Relaxed structures: R-3m RbNdS2(0001) on P63/mmc MoSe2(0001)

4 cells of RbNdS2(0001) on 7 of MoSe2(0001), with [2-1-10] along [5-4-10]; the film is strained by +4.4% and +4.4% in the plane and −3.9% along its normal. The learned potential PET-MAD placed the film on the substrate, for up to three pairs of terminations. DFT then relaxed up to 6 Å on each side of the interface, with the rest of the substrate held and the rest of the film rigid, and the same atoms of each slab alone.

The interface (28 Mo, 12 Nd, 12 Rb, 24 S and 56 Se atoms), relaxed in r2SCAN+rVV10:
132
Lattice="-1.655 8.5995 0 -6.6199 -5.733 0 0 0 61.44" pbc="T T F"
Se -6.615 -1.911 6.898
Se -3.305 -1.911 6.898
Se -4.96 0.955 6.898
Se -1.65 0.955 6.898
Se -6.615 3.822 6.898
Se -3.305 3.822 6.898
Se -1.65 6.688 6.898
Mo -6.617 -3.823 8.553
Mo -4.962 -0.956 8.553
Mo -1.652 -0.956 8.553
Mo -6.617 1.91 8.553
Mo -3.307 1.91 8.553
Mo -4.962 4.777 8.553
Mo -1.652 4.777 8.553
Se -6.617 -1.912 10.202
Se -3.307 -1.912 10.202
Se -4.962 0.954 10.202
Se -1.653 0.954 10.202
Se -6.617 3.821 10.202
Se -3.308 3.821 10.202
Se -1.653 6.687 10.202
Se -6.62 -3.822 13.487
Se -4.965 -0.955 13.487
Se -1.655 -0.956 13.487
Se -6.62 1.911 13.487
Se -3.31 1.911 13.487
Se -4.965 4.777 13.487
Se -1.655 4.777 13.487
Mo -6.62 -1.911 15.146
Mo -3.31 -1.911 15.146
Mo -4.965 0.956 15.146
Mo -1.655 0.955 15.146
Mo -6.62 3.822 15.146
Mo -3.31 3.822 15.146
Mo -1.655 6.689 15.146
Se -6.62 -3.822 16.805
Se -4.965 -0.955 16.805
Se -1.655 -0.956 16.805
Se -6.62 1.911 16.805
Se -3.31 1.911 16.805
Se -4.965 4.777 16.805
Se -1.655 4.777 16.805
Se -6.62 -1.911 20.05
Se -3.31 -1.911 20.05
Se -4.965 0.956 20.05
Se -1.655 0.955 20.05
Se -6.62 3.822 20.05
Se -3.31 3.822 20.05
Se -1.655 6.689 20.05
Mo -6.62 -3.822 21.709
Mo -4.965 -0.955 21.709
Mo -1.655 -0.956 21.709
Mo -6.62 1.911 21.709
Mo -3.31 1.911 21.709
Mo -4.965 4.777 21.709
Mo -1.655 4.777 21.709
Se -6.62 -1.911 23.368
Se -3.31 -1.911 23.368
Se -4.965 0.956 23.368
Se -1.655 0.955 23.368
Se -6.62 3.822 23.368
Se -3.31 3.822 23.368
Se -1.655 6.689 23.368
Se -6.628 -3.816 26.603
Se -4.971 -0.95 26.609
Se -1.663 -0.948 26.608
Se -6.624 1.922 26.606
Se -3.318 1.916 26.602
Se -4.978 4.788 26.606
Se -1.666 4.779 26.603
Mo -6.628 -1.912 28.261
Mo -3.317 -1.907 28.269
Mo -4.969 0.964 28.264
Mo -1.663 0.969 28.263
Mo -6.632 3.834 28.266
Mo -3.329 3.822 28.261
Mo -1.657 6.693 28.256
Se -6.63 -3.813 29.927
Se -4.981 -0.945 29.919
Se -1.648 -0.944 29.907
Se -6.625 1.923 29.913
Se -3.318 1.917 29.925
Se -4.976 4.781 29.926
Se -1.674 4.774 29.896
Rb -3.163 -1.414 33.026
Rb -7.251 0.095 33.032
S -4.789 0.527 34.976
S -1.457 3.472 35.04
S -5.6 4.895 35.05
S -2.317 7.695 34.977
Nd -2.287 1.077 36.369
Nd -6.426 2.508 36.38
Nd -5.618 -1.844 36.471
Nd -3.134 5.322 36.468
S -6.447 -4.237 37.872
S -3.117 -1.316 37.891
S -7.255 0.116 37.893
S -3.963 2.929 37.872
Rb -4.782 0.568 40.113
Rb -1.472 3.434 40.113
Rb -5.61 4.867 40.113
Rb -2.3 7.734 40.113
S -5.609 -1.822 42.351
S -2.299 1.045 42.351
S -6.437 2.478 42.351
S -3.127 5.344 42.351
Nd -6.436 -4.209 43.783
Nd -3.126 -1.342 43.783
Nd -7.263 0.091 43.783
Nd -3.953 2.957 43.783
S -4.781 0.568 45.219
S -1.471 3.435 45.219
S -5.608 4.868 45.219
S -2.299 7.734 45.219
Rb -5.61 -1.821 47.456
Rb -2.3 1.045 47.456
Rb -6.437 2.478 47.456
Rb -3.127 5.345 47.456
S -6.427 -4.18 49.67
S -3.138 -1.373 49.662
S -7.275 0.06 49.662
S -3.944 2.986 49.67
Nd -4.773 0.59 51.105
Nd -2.291 7.757 51.105
Nd -1.477 3.41 51.203
Nd -5.615 4.843 51.203
S -2.309 1.019 52.599
S -6.447 2.452 52.599
S -5.595 -1.778 52.667
S -3.112 5.388 52.667
Rb -3.111 -1.307 54.585
Rb -7.248 0.127 54.585

The strained slab of R-3m RbNdS2(0001) alone (12 Nd, 12 Rb and 24 S atoms), relaxed in r2SCAN+rVV10:
48
Lattice="-1.655 8.5995 0 -6.6199 -5.733 0 0 0 35.84" pbc="T T F"
Rb -3.149 -1.386 7.188
Rb -7.286 0.047 7.188
S -4.802 0.532 9.068
S -1.466 3.475 9.149
S -5.603 4.908 9.149
S -2.32 7.699 9.068
Nd -2.293 1.084 10.503
Nd -6.431 2.517 10.503
Nd -5.624 -1.841 10.601
Nd -3.141 5.325 10.601
S -6.453 -4.234 11.988
S -3.121 -1.303 12.008
S -7.258 0.13 12.008
S -3.971 2.932 11.988
Rb -4.789 0.575 14.249
Rb -1.479 3.441 14.249
Rb -5.616 4.875 14.249
Rb -2.307 7.741 14.249
S -5.616 -1.815 16.487
S -2.306 1.052 16.487
S -6.443 2.485 16.487
S -3.133 5.352 16.487
Nd -6.442 -4.202 17.919
Nd -3.132 -1.335 17.919
Nd -7.27 0.098 17.919
Nd -3.96 2.965 17.919
S -4.788 0.575 19.355
S -1.478 3.442 19.355
S -5.615 4.875 19.355
S -2.305 7.742 19.355
Rb -5.616 -1.814 21.591
Rb -2.307 1.052 21.591
Rb -6.444 2.486 21.591
Rb -3.134 5.352 21.591
S -6.433 -4.173 23.806
S -3.145 -1.366 23.798
S -7.282 0.067 23.798
S -3.951 2.993 23.806
Nd -4.78 0.597 25.241
Nd -2.297 7.764 25.241
Nd -1.484 3.417 25.338
Nd -5.621 4.851 25.338
S -2.316 1.026 26.735
S -6.454 2.459 26.735
S -5.601 -1.771 26.803
S -3.119 5.395 26.803
Rb -3.118 -1.299 28.721
Rb -7.255 0.134 28.721
